Relaxed structures from a DFT study of the gas-phase abstraction Cu(iPr-amd) + Cl → Cu(CH3CH(CH2)NC(CH3)NCH(CH3)CH3) + HCl; iPr-amd: N,N'-diisopropylacetamidinate

They can include metastable forms and fragments. Learned potentials proposed many of the starting structures.

The reactants' complex (8 C, 1 Cl, 1 Cu, 17 H and 2 N atoms, doublet), relaxed in ωB97X-D3(BJ):
29
pbc="F F F"
Cu -0.391 -1.39 -1.149
C 0.206 1.512 1.287
H -0.278 1.396 2.265
H 1.296 1.438 1.433
H -0.017 2.513 0.895
C -0.255 0.449 0.329
N -0.203 0.544 -0.992
C 0.466 1.612 -1.725
H 1.214 2.105 -1.076
C 1.203 0.992 -2.91
H 0.49 0.475 -3.574
H 1.946 0.253 -2.569
H 1.724 1.763 -3.497
C -0.557 2.656 -2.178
H -1.081 3.099 -1.317
H -1.312 2.186 -2.827
H -0.067 3.468 -2.74
N -0.739 -0.743 0.676
C -0.518 -1.386 1.963
H -0.678 -0.639 2.762
C 0.913 -1.922 2.065
H 1.098 -2.649 1.256
H 1.078 -2.43 3.029
H 1.653 -1.111 1.975
C -1.547 -2.502 2.124
H -1.422 -3.246 1.322
H -1.428 -3.01 3.094
H -2.569 -2.099 2.06
Cl -0.223 -3.332 -1.979
